Relaxed surfaces of GdTi4Fe5 (P4/mmm)

Miller indices refer to the conventional cell with roughly a = 3.1 Å, c = 15.3 Å. A slab's termination, or an adsorbate's site, needn't be the most stable one. Unless it was free, the lattice is the bulk crystal's, which may come from another functional.

A (001) slab (10 Fe, 2 Gd and 8 Ti atoms, net moment 6.1 μB), relaxed in r2SCAN:
20
Lattice="4.3547 0 0 0 4.3547 0 0 0 31.1957" pbc="T T F"
Gd 0 0 8.004
Fe 2.177 0 9.83
Fe 0 2.177 9.83
Ti 2.177 2.177 11.132
Ti 0 0 11.185
Fe 2.177 0 12.657
Fe 0 2.177 12.657
Ti 0 0 14.121
Ti 2.177 2.177 14.126
Fe 2.177 0 15.598
Fe 0 2.177 15.598
Ti 0 0 17.07
Ti 2.177 2.177 17.075
Fe 2.177 0 18.538
Fe 0 2.177 18.538
Ti 2.177 2.177 20.011
Ti 0 0 20.064
Fe 2.177 0 21.365
Fe 0 2.177 21.365
Gd 2.177 2.177 23.192

A (001) slab (5 Fe, 1 Gd and 4 Ti atoms, net moment 2.6 μB), relaxed in r2SCAN with the first 4 atoms held:
10
Lattice="3.0792 0 0 0 3.0792 0 0 0 29.0903" pbc="T T F"
Fe 1.54 1.54 12.656
Ti 0 0 14.123
Fe 1.54 1.54 15.598
Ti 0 0 17.073
Gd 0 0 7.814
Fe 1.54 1.54 9.748
Ti 0 0 11.157
Fe 1.54 1.54 18.548
Ti 0 0 20.037
Fe 1.54 1.54 21.402
